Relaxed structures: Cmcm ZrSi2(010) on Fm-3m ZrN(100)

4 cells of ZrSi2(010) on 5 of ZrN(100), with [100] along [01-3]; the film is strained by −1.2% and −1.7% in the plane and +1.3% along its normal. The learned potential PET-MAD placed the film on the substrate, for up to three pairs of terminations. DFT then relaxed up to 6 Å on each side of the interface, with the rest of the substrate held and the rest of the film rigid, and the same atoms of each slab alone.

The strained slab of Cmcm ZrSi2(010) alone (32 Si and 16 Zr atoms), relaxed in r2SCAN+rVV10:
48
Lattice="3.2387 6.4773 0 -6.4773 3.2387 0 0 0 25.92" pbc="T T F"
Si -0.815 1.611 6.602
Si -4.054 3.231 6.602
Si -1.625 4.04 6.636
Si 0.804 4.85 6.602
Si -4.864 5.66 6.636
Si -2.434 6.469 6.602
Si -0.006 7.279 6.636
Si -3.244 8.899 6.636
Zr -2.434 2.421 8.901
Zr -5.673 4.04 8.901
Zr -0.815 5.659 8.901
Zr -4.054 7.279 8.901
Si -0.006 3.23 9.619
Si -3.244 4.85 9.619
Si 1.614 6.469 9.619
Si -1.625 8.088 9.619
Si -1.624 4.039 11.179
Si -4.862 5.659 11.179
Si -0.004 7.278 11.179
Si -3.243 8.897 11.179
Zr -0.814 1.61 12.003
Zr -4.053 3.23 12.003
Zr 0.805 4.849 12.003
Zr -2.433 6.468 12.003
Si -2.433 2.419 14.156
Si -0.004 3.229 14.157
Si -5.672 4.039 14.156
Si -3.242 4.848 14.157
Si -0.814 5.658 14.156
Si 1.616 6.468 14.157
Si -4.053 7.277 14.156
Si -1.623 8.087 14.157
Zr -1.626 4.037 16.281
Zr -4.865 5.657 16.281
Zr -0.007 7.276 16.281
Zr -3.245 8.895 16.281
Si -0.816 1.608 17.211
Si -4.054 3.228 17.211
Si 0.804 4.847 17.211
Si -2.435 6.466 17.211
Si -2.438 2.417 18.906
Si -5.676 4.037 18.906
Si -0.818 5.656 18.906
Si -4.057 7.275 18.906
Zr -0.009 3.229 19.26
Zr -3.247 4.848 19.26
Zr 1.611 6.468 19.26
Zr -1.628 8.087 19.26

The interface (30 N, 32 Si and 46 Zr atoms), relaxed in r2SCAN+rVV10:
108
Lattice="3.2387 6.4773 0 -6.4773 3.2387 0 0 0 40.32" pbc="T T F"
N -6.473 3.24 6.589
N -3.234 3.24 6.589
N 0.004 3.24 6.589
N -3.234 6.478 6.589
N 0.004 6.478 6.589
Zr -1.618 1.62 6.792
Zr -4.856 4.858 6.792
Zr -1.618 4.858 6.792
Zr 1.621 4.858 6.792
Zr -1.618 8.097 6.792
N -1.617 1.619 8.944
N -4.856 4.857 8.944
N -1.617 4.857 8.944
N 1.621 4.857 8.944
N -1.617 8.096 8.944
Zr -3.239 3.237 8.976
Zr -0.001 3.237 8.976
Zr -3.239 6.476 8.976
Zr 0 6.476 8.976
Zr 3.238 6.476 8.976
N 0 0 11.253
Zr -1.619 1.619 11.253
N -3.239 3.239 11.253
N 0 3.239 11.253
Zr -4.858 4.858 11.253
Zr -1.619 4.858 11.253
Zr 1.619 4.858 11.253
N -3.239 6.477 11.253
N 0 6.477 11.253
Zr -1.619 8.097 11.253
Zr 0 0 13.543
N -1.619 1.619 13.543
Zr -3.239 3.239 13.543
Zr 0 3.239 13.543
N -4.858 4.858 13.543
N -1.619 4.858 13.543
N 1.619 4.858 13.543
Zr -3.239 6.477 13.543
Zr 0 6.477 13.543
N -1.619 8.097 13.543
Zr -1.621 4.837 15.839
Zr -4.878 4.86 15.839
Zr 1.622 4.878 15.839
Zr -1.599 8.094 15.839
Zr -1.619 1.619 15.859
N -3.236 3.24 15.907
N 0.001 3.236 15.907
N -3.238 6.477 15.869
N -0.001 6.479 15.907
N 3.237 6.476 15.907
N -1.691 4.847 18.02
N -4.868 4.931 18.02
N 1.692 4.868 18.02
N -1.608 8.023 18.02
N -1.619 1.619 18.098
Zr -3.238 6.477 18.151
Zr -3.32 3.223 18.282
Zr -6.395 3.253 18.282
Zr -0.015 3.32 18.282
Zr 0.016 6.394 18.281
Si -1.618 1.617 19.999
Si -4.856 3.235 20.6
Si 0.002 4.855 20.606
Si -3.236 6.474 20.966
Zr 0.795 2.433 21.442
Zr -2.435 4.028 21.444
Zr 2.439 5.681 21.443
Zr -0.789 7.276 21.444
Si -0.001 0.808 23.568
Si -3.232 2.424 23.569
Si -0.811 3.233 23.575
Si 1.617 4.051 23.585
Si -4.052 4.851 23.59
Si -1.611 5.658 23.585
Si 0.817 6.476 23.576
Si -2.42 8.097 23.59
Zr -1.617 1.616 25.757
Zr -4.855 3.235 25.757
Zr 0.003 4.854 25.757
Zr -3.236 6.474 25.757
Si 0.813 2.425 26.584
Si -2.426 4.045 26.584
Si 2.432 5.664 26.584
Si -0.807 7.283 26.584
Si -0.806 3.236 28.127
Si -4.045 4.856 28.127
Si 0.813 6.475 28.127
Si -2.425 8.095 28.127
Zr 0.004 0.807 28.951
Zr -3.235 2.427 28.951
Zr 1.623 4.046 28.951
Zr -1.616 5.665 28.951
Si -1.615 1.618 31.102
Si 0.813 2.428 31.104
Si -4.854 3.237 31.102
Si -2.426 4.047 31.104
Si 0.004 4.856 31.102
Si 2.432 5.666 31.104
Si -3.234 6.476 31.102
Si -0.807 7.286 31.104
Zr -0.81 3.235 33.225
Zr -4.048 4.854 33.225
Zr 0.81 6.473 33.225
Zr -2.429 8.093 33.225
Si -0.001 0.805 33.871
Si -3.24 2.424 33.871
Si 1.618 4.044 33.871
Si -1.621 5.663 33.871

The strained slab of Cmcm ZrSi2(010) alone (32 Si and 16 Zr atoms), relaxed in r2SCAN+rVV10:
48
Lattice="3.2387 6.4773 0 -6.4773 3.2387 0 0 0 26.88" pbc="T T F"
Si -1.613 1.612 7.011
Si -4.852 3.231 7.011
Si 0.006 4.851 7.011
Si -3.233 6.47 7.011
Zr 0.816 2.422 7.537
Zr -2.423 4.041 7.537
Zr 2.435 5.66 7.537
Zr -0.804 7.28 7.537
Si 0.006 0.802 9.673
Si -3.233 2.422 9.673
Si -0.804 3.231 9.681
Si 1.625 4.041 9.673
Si -4.042 4.851 9.681
Si -1.613 5.66 9.673
Si 0.816 6.47 9.681
Si -2.423 8.089 9.681
Zr -1.613 1.612 11.843
Zr -4.852 3.231 11.843
Zr 0.006 4.851 11.843
Zr -3.233 6.47 11.843
Si 0.816 2.422 12.669
Si -2.423 4.041 12.669
Si 2.435 5.66 12.669
Si -0.803 7.28 12.669
Si -0.803 3.233 14.212
Si -4.041 4.852 14.212
Si 0.817 6.471 14.212
Si -2.422 8.091 14.212
Zr 0.007 0.804 15.037
Zr -3.232 2.423 15.037
Zr 1.626 4.042 15.037
Zr -1.613 5.662 15.037
Si -1.612 1.614 17.188
Si 0.816 2.424 17.189
Si -4.85 3.233 17.188
Si -2.422 4.043 17.189
Si 0.008 4.853 17.188
Si 2.436 5.663 17.189
Si -3.231 6.472 17.188
Si -0.803 7.282 17.189
Zr -0.806 3.231 19.311
Zr -4.045 4.85 19.311
Zr 0.813 6.47 19.311
Zr -2.426 8.089 19.311
Si 0.002 0.801 19.957
Si -3.237 2.421 19.957
Si 1.621 4.04 19.957
Si -1.617 5.659 19.957

The interface (30 N, 32 Si and 46 Zr atoms), relaxed in r2SCAN+rVV10:
108
Lattice="3.2387 6.4773 0 -6.4773 3.2387 0 0 0 40.32" pbc="T T F"
N -6.473 3.24 6.759
N -3.234 3.24 6.759
N 0.004 3.24 6.759
N -3.234 6.478 6.759
N 0.004 6.478 6.759
Zr -1.618 1.62 6.963
Zr -4.856 4.858 6.963
Zr -1.618 4.858 6.963
Zr 1.621 4.858 6.963
Zr -1.618 8.097 6.963
N -1.617 1.619 9.114
Zr -3.239 3.237 9.147
Zr -0.001 3.237 9.147
N -4.856 4.857 9.114
N -1.617 4.857 9.114
N 1.621 4.857 9.114
Zr -3.239 6.476 9.147
Zr 0 6.476 9.147
Zr 3.238 6.476 9.147
N -1.617 8.096 9.114
N 0 0 11.424
Zr -1.619 1.619 11.424
N -3.239 3.239 11.424
N 0 3.239 11.424
Zr -4.858 4.858 11.424
Zr -1.619 4.858 11.424
Zr 1.619 4.858 11.424
N -3.239 6.477 11.424
N 0 6.477 11.424
Zr -1.619 8.097 11.424
Zr 0 0 13.714
N -1.619 1.619 13.714
Zr -3.239 3.239 13.714
Zr 0 3.239 13.714
N -4.858 4.858 13.714
N -1.619 4.858 13.714
N 1.619 4.858 13.714
Zr -3.239 6.477 13.714
Zr 0 6.477 13.714
N -1.619 8.097 13.714
Zr -1.581 1.61 16.006
N -3.229 3.232 16.028
N 0.012 3.249 16.03
Zr -4.867 4.822 16.008
Zr -1.619 4.858 15.966
Zr 1.628 4.894 16.008
N -3.25 6.467 16.03
N -0.009 6.484 16.028
Zr -1.657 8.105 16.006
N 0 0 16.105
N -1.619 4.858 18.101
N -1.568 1.66 18.34
Zr -3.236 3.153 18.267
Zr 0.08 3.242 18.273
N -4.821 4.809 18.337
N 1.582 4.907 18.337
Zr -3.319 6.473 18.274
Zr -0.002 6.562 18.267
N -1.67 8.055 18.34
Zr 0.001 0 18.652
Si -1.618 4.857 19.946
Zr -0.926 2.392 20.909
Zr -4.104 4.18 20.885
Zr 0.868 5.533 20.883
Zr -2.31 7.322 20.91
Si -6.476 3.238 21.458
Si -3.237 1.618 21.668
Si -4.857 6.476 21.719
Si -0.169 4.12 22.951
Si -3.067 5.595 22.951
Si -4.899 2.469 23.116
Si 1.663 7.245 23.116
Zr 0.829 1.67 23.959
Zr -2.448 3.201 23.999
Zr -0.788 6.513 23.999
Zr -4.065 8.044 23.959
Si -3.237 1.618 26.13
Si -0.808 2.428 26.129
Si -6.475 3.238 26.13
Si -4.047 4.048 26.129
Si -1.617 4.857 26.13
Si 0.811 5.667 26.129
Si -4.856 6.476 26.13
Si -2.428 7.286 26.129
Zr 0 4.047 28.284
Zr -3.239 5.666 28.284
Zr 1.619 7.285 28.284
Zr -1.619 8.905 28.284
Si -2.429 3.237 29.11
Si -5.667 4.856 29.11
Si -0.809 6.476 29.11
Si -4.048 8.095 29.11
Si -0.809 2.427 30.667
Si -4.048 4.047 30.667
Si 0.81 5.666 30.667
Si -2.429 7.285 30.667
Zr -1.618 4.856 31.434
Zr -4.857 6.475 31.434
Zr 0.001 8.094 31.434
Zr -3.238 9.713 31.434
Si -1.619 0.812 33.625
Si -4.857 2.431 33.625
Si -2.422 3.236 33.627
Si 0.001 4.05 33.625
Si -5.66 4.855 33.627
Si -3.238 5.669 33.625
Si -0.802 6.475 33.627
Si -4.041 8.094 33.627

The strained slab of Cmcm ZrSi2(010) alone (32 Si and 16 Zr atoms), relaxed in r2SCAN+rVV10:
48
Lattice="3.2387 6.4773 0 -6.4773 3.2387 0 0 0 26.88" pbc="T T F"
Si -1.616 4.856 6.507
Si -6.474 3.237 7.457
Zr -0.843 2.539 7.622
Zr -3.934 4.085 7.622
Zr 0.701 5.628 7.622
Zr -2.389 7.173 7.622
Si -3.235 1.618 8.393
Si -4.855 6.476 8.441
Si -1.479 0.74 9.663
Si -4.992 2.496 9.662
Si -0.149 4.123 9.716
Si -3.084 5.59 9.716
Zr -2.467 3.155 10.693
Zr -5.631 4.924 10.677
Zr -0.765 6.558 10.693
Zr -4.079 8.027 10.677
Si -3.235 1.618 12.841
Si -0.806 2.428 12.84
Si -6.473 3.237 12.841
Si -4.045 4.047 12.84
Si -1.615 4.857 12.841
Si 0.813 5.666 12.84
Si -4.854 6.476 12.841
Si -2.426 7.286 12.84
Zr 0.002 4.046 14.995
Zr -3.237 5.666 14.995
Zr 1.621 7.285 14.995
Zr -1.617 8.904 14.995
Si -2.427 3.237 15.821
Si -5.665 4.856 15.821
Si -0.807 6.475 15.821
Si -4.046 8.095 15.821
Si -0.807 2.427 17.378
Si -4.046 4.046 17.378
Si 0.812 5.665 17.378
Si -2.427 7.285 17.378
Zr -1.617 4.855 18.145
Zr -4.855 6.474 18.145
Zr 0.003 8.094 18.145
Zr -3.236 9.713 18.145
Si -1.617 0.811 20.336
Si -4.855 2.43 20.336
Si -2.42 3.235 20.338
Si 0.003 4.05 20.336
Si -5.658 4.855 20.338
Si -3.236 5.669 20.336
Si -0.8 6.474 20.338
Si -4.039 8.093 20.338
